Relaxed point defects in BaPdPt2 (R-3m)

Each is one defect in a periodic cell, named by the atoms that it adds and removes. Nearby atoms may have rearranged, and its site needn't be the most stable one. Unless it was free, the lattice is the bulk crystal's, which may come from another functional.

One Pd vacancy (Ba12Pd11Pt24), relaxed in PBEsol:
47
Lattice="10.9868 0 0 -5.4934 9.5148 0 21.9735 -12.6864 9.0033" pbc="T T T"
Ba 0 0 0.001
Ba 5.493 0.144 0
Pd 2.723 1.572 0.03
Pd 8.264 1.572 0.03
Ba 2.872 4.685 0
Ba 8.115 4.685 0
Pd 0 6.343 0.031
Pd 5.493 6.371 0.03
Pt 6.86 -2.383 2.209
Pt 9.613 -2.382 2.206
Pt 12.36 -2.382 2.206
Pt 15.114 -2.383 2.209
Pt 8.237 0.002 2.206
Pt 13.736 0.002 2.206
Pt 4.131 2.385 2.208
Pt 6.856 2.385 2.208
Pt 9.61 2.38 2.206
Pt 12.363 2.38 2.206
Pt 5.493 4.745 2.208
Pt 10.987 4.765 2.209
Ba 13.732 -4.758 3.802
Ba 19.228 -4.758 3.802
Ba 10.987 0 3.798
Ba 16.48 0.001 3.802
Pd 16.48 -6.333 4.501
Pd 13.743 -1.591 4.501
Pd 19.218 -1.591 4.501
Pd 5.493 3.172 4.498
Ba 10.987 -3.169 5.188
Ba 16.48 -3.172 5.21
Ba 8.242 1.585 5.188
Ba 13.731 1.585 5.188
Pt 16.48 -7.958 6.81
Pt 21.974 -7.927 6.791
Pt 15.099 -5.557 6.802
Pt 17.861 -5.557 6.802
Pt 20.602 -5.551 6.791
Pt 23.345 -5.551 6.791
Pt 13.724 -3.174 6.802
Pt 19.237 -3.174 6.802
Pt 12.335 -0.778 6.81
Pt 15.104 -0.783 6.802
Pt 17.856 -0.783 6.802
Pt 20.625 -0.778 6.81
Pd 21.974 -9.468 8.974
Pd 19.267 -4.781 8.974
Pd 24.68 -4.781 8.974
